Relaxed surfaces of ZnSnN2 (I-42d)

Miller indices refer to the conventional cell with roughly a = 4.7 Å, c = 9.6 Å. A slab's termination, or an adsorbate's site, needn't be the most stable one. Unless it was free, the lattice is the bulk crystal's, which may come from another functional.

A (110) slab (16 N, 8 Sn and 8 Zn atoms), relaxed in PBEsol:
32
Lattice="5.8366 0 0 -1.9987 5.4837 0 0 0 26.0322" pbc="T T F"
N 2.932 2.106 7.084
N -0.998 4.755 7.163
Sn 2.796 0.157 7.338
Zn 4.645 2.852 7.405
Zn 1.938 2.717 8.747
N 0.024 2.059 8.813
N 1.916 4.73 8.831
Sn -1.996 5.477 8.823
N 2.914 2.015 10.473
Sn -0.975 2.729 10.519
N -0.995 4.801 10.531
Zn 0.93 5.459 10.524
N -0.004 2.019 12.202
Sn 1.948 2.712 12.169
N 1.933 4.787 12.157
Zn -1.977 5.464 12.18
N -1.004 4.761 13.83
N 2.933 2.045 13.875
Zn -0.977 2.722 13.852
Sn 0.949 5.454 13.863
N 0.004 2.059 15.501
Zn 1.93 2.717 15.508
Sn -1.974 5.471 15.513
N 1.914 4.757 15.559
N 2.915 1.988 17.202
Sn -0.996 2.735 17.209
N -0.976 4.801 17.219
Zn 0.939 5.459 17.285
Zn 5.644 0.11 18.627
Sn 1.797 2.899 18.694
N 0.001 2.013 18.869
N 1.933 4.848 18.948

A (112) slab (16 N, 8 Sn and 8 Zn atoms), relaxed in PBEsol with the first 16 atoms held:
32
Lattice="5.8366 0 0 0 6.6933 0 0 0 23.207" pbc="T T F"
N 3.926 0.019 9.914
N 1.008 1.654 9.914
N 3.949 3.327 9.882
N 1.03 5.039 9.882
Zn 1.999 0 10.583
Zn 4.917 1.673 10.583
Sn 1.999 3.347 10.583
Sn 4.917 5.02 10.583
N 4.948 1.693 12.624
N 2.03 6.674 12.624
N 2.008 3.366 12.656
N 4.926 5.001 12.656
Sn 0.08 0 13.325
Sn 2.998 1.673 13.325
Zn 0.08 3.347 13.325
Zn 2.998 5.02 13.325
N 2.973 1.722 7.263
N 0.054 6.645 7.263
N 5.827 3.412 7.463
N 2.909 4.955 7.463
Sn 3.924 0.001 7.77
Sn 1.006 1.672 7.77
Zn 3.929 3.347 7.769
Zn 1.011 5.019 7.769
N 0.051 0.02 15.427
N 2.969 1.654 15.427
N 0.043 3.38 15.38
N 2.961 4.987 15.38
Zn 1.008 1.727 15.692
Zn 3.927 6.64 15.692
Sn 3.963 3.339 16.314
Sn 1.045 5.028 16.314

A (102) slab (28 N, 14 Sn and 14 Zn atoms), relaxed in PBEsol:
56
Lattice="4.7329 0 0 0 13.4561 0 0 0 24.4106" pbc="T T F"
N 1.27 6.715 7.137
N 1.132 10.029 7.067
N 1.179 13.412 7.099
N 1.252 3.361 7.163
Sn 2.192 11.656 7.309
Sn 2.23 1.629 7.385
Zn 2.157 5.078 7.41
Zn 2.102 8.408 7.353
Sn 0.023 6.757 8.732
Sn 0.026 3.394 8.842
N 3.558 5.05 8.838
N 3.564 8.456 8.794
Zn 0.026 10.075 8.78
N 3.622 11.778 8.821
N 3.643 1.639 8.87
Zn 0.027 13.421 8.852
N 1.238 0.025 10.498
N 1.255 3.373 10.528
Zn 2.382 5.1 10.521
N 1.176 6.728 10.527
Sn 2.389 8.406 10.516
N 1.18 10.105 10.515
Sn 2.411 11.76 10.545
Zn 2.397 1.699 10.564
Sn 0.048 0.021 12.204
N 3.58 1.717 12.205
Sn 0.048 3.413 12.207
N 3.591 5.102 12.174
Zn 0.039 6.784 12.192
N 3.594 8.445 12.205
Zn 0.039 10.105 12.218
N 3.591 11.787 12.237
Zn 2.397 1.734 13.847
N 1.255 0.06 13.883
N 1.238 3.408 13.913
Sn 2.411 5.13 13.866
N 1.18 6.784 13.896
Sn 2.389 8.483 13.894
N 1.176 10.161 13.883
Zn 2.382 11.79 13.889
N 3.643 1.794 15.541
Sn 0.026 0.039 15.569
Zn 0.027 3.468 15.559
N 3.622 5.111 15.589
Zn 0.026 6.814 15.63
N 3.564 8.433 15.616
N 3.558 11.84 15.573
Sn 0.023 10.133 15.679
Sn 2.23 1.804 17.025
Zn 2.157 11.811 17.001
Sn 2.192 5.233 17.101
Zn 2.102 8.482 17.058
N 1.252 0.072 17.248
N 1.179 3.478 17.312
N 1.132 6.86 17.344
N 1.27 10.175 17.273

A (111) slab (28 N, 14 Sn and 14 Zn atoms), relaxed in PBEsol with the first 20 atoms held:
56
Lattice="6.6933 0 0 -3.3467 10.1323 0 0 0 24.9594" pbc="T T F"
Sn 1.673 2.809 10.712
Zn 5.02 2.809 10.712
N -1.693 9.01 11.089
N 1.693 8.998 11.125
Zn 0 0 11.502
Sn 3.347 0 11.502
N 0.019 6.201 11.878
N 3.327 6.188 11.915
Sn -1.673 7.323 12.291
Zn 1.673 7.323 12.291
N 1.693 3.379 12.705
N 5.001 3.392 12.668
Sn 0 4.513 13.081
Zn 3.347 4.513 13.081
N 0.019 0.582 13.458
N 3.327 0.569 13.494
Zn 1.673 1.704 13.871
Sn 5.02 1.704 13.871
N 1.654 7.905 14.247
N -1.654 7.892 14.284
N 0.019 2.83 7.2
N 3.272 2.85 7.204
Zn 1.655 3.632 7.735
Sn 4.981 3.678 7.7
N 4.981 0.045 8.006
N 1.759 0.053 8.226
Zn 3.363 1.107 8.194
Sn 0.008 1.054 8.299
N 3.373 7.369 8.766
N -0.067 7.358 8.986
Zn -1.675 8.436 9.029
Sn 1.655 8.439 9.052
N 1.644 4.529 9.534
N 5.039 4.536 9.585
Zn 0.001 5.663 9.876
Sn 3.335 5.69 9.877
N 3.38 1.714 10.337
N -0.025 1.69 10.365
Zn -0.021 9.042 14.658
Sn 3.367 9.032 14.665
N -0.036 5.063 15.101
N 3.371 5.075 15.056
Sn 1.669 6.203 15.44
Zn -1.693 6.195 15.491
N 1.676 2.239 15.903
N 5.029 2.265 15.93
Zn 0.038 3.277 15.929
Sn 3.327 3.426 16.308
Zn 4.952 0.414 16.707
N -0.099 9.647 16.701
N 3.308 9.607 16.677
N 1.641 6.785 17.425
Sn 1.569 0.687 17.464
N -1.801 6.697 17.46
Sn -0.13 7.756 17.526
Zn 3.315 7.768 17.476

A (114) slab (48 N, 24 Sn and 24 Zn atoms), relaxed in PBEsol with the first 40 atoms held:
96
Lattice="8.8807 0 0 3.836 12.3998 0 0 0 25.9753" pbc="T T F"
Zn 5.097 2.074 11.042
Sn 3.836 5.174 11.042
N 5.763 5.937 11.031
Zn 2.575 8.274 11.042
Sn 10.194 11.374 11.042
N 12.121 12.136 11.031
N 6.98 2.861 11.053
N 4.458 9.061 11.053
Sn 8.276 1.561 12.015
N 1.308 2.36 12.004
Zn 7.015 4.661 12.015
N 8.913 5.412 12.026
Sn 5.754 7.761 12.015
N 7.666 8.559 12.004
Zn 4.493 10.86 12.015
N 6.39 11.611 12.026
Sn 2.575 1.048 12.988
N 4.502 1.81 12.976
Zn 1.314 4.147 12.988
N 3.197 4.934 12.999
Sn 8.933 7.247 12.988
N 10.86 8.01 12.976
Zn 7.672 10.347 12.988
N 9.555 11.134 12.999
N 6.405 4.433 13.949
N 3.883 10.633 13.949
Zn 5.754 0.534 13.96
N 7.652 1.285 13.972
Sn 4.493 3.634 13.96
Zn 3.232 6.734 13.96
N 5.129 7.485 13.972
Sn 10.851 9.834 13.96
Zn 0.052 0.021 14.933
N 1.935 0.808 14.944
Sn 7.672 3.121 14.933
N 9.599 3.884 14.922
Zn 6.411 6.221 14.933
N 8.294 7.008 14.944
Sn 5.15 9.321 14.933
N 7.076 10.084 14.922
N 9.54 11.086 6.948
Sn 2.115 1.406 7.117
N 4.18 1.674 7.242
Zn 8.036 10.406 7.702
Zn 5.696 0.522 7.897
N 5.107 7.488 8.001
Sn 10.909 10.182 8.1
N 3.948 10.682 8.111
Sn 4.652 3.328 8.233
N 6.326 4.396 8.172
N 7.486 1.173 8.27
Zn 3.543 6.866 8.644
Zn 6.402 6.243 8.894
Sn 7.666 3.057 9.016
Sn 5.092 9.259 9.017
Zn 8.845 0.048 9.082
N 1.803 0.798 9.123
N 9.556 3.825 9.078
N 8.148 7.028 9.21
N 6.982 10.077 9.172
Sn 9.409 5.656 9.966
N 10.217 9.548 10.015
N 5.081 0.283 10.052
Zn 1.874 2.609 10.068
N 3.758 3.34 10.106
N 2.471 6.441 10.097
Zn 8.334 8.743 10.062
Sn 6.975 11.974 10.065
Sn 9.622 5.729 15.835
N 5.182 0.202 15.927
Zn 2.038 2.569 15.901
N 3.916 3.349 15.942
N 2.678 6.424 15.92
Zn 8.348 8.849 15.86
N 10.239 9.552 15.943
Sn 7.055 11.917 16.026
Zn 5.251 2.03 16.53
Zn 2.681 8.263 16.569
N 12.089 12.076 16.906
N 7.056 2.826 16.974
N 5.736 5.88 16.982
N 4.472 9.009 16.96
Sn 3.763 5.058 17.191
Sn 10.082 11.27 17.279
Zn 7.209 4.723 17.522
Zn 4.686 10.941 17.517
Sn 8.604 1.53 17.621
Sn 5.996 7.802 17.631
N 1.514 2.316 17.92
N 8.974 5.515 17.884
N 7.812 8.533 17.859
N 6.387 11.575 17.904
Zn 1.399 4.141 18.277
Sn 9.406 7.503 18.623
N 4.76 7.886 20.462
N 4.437 8.343 21.408
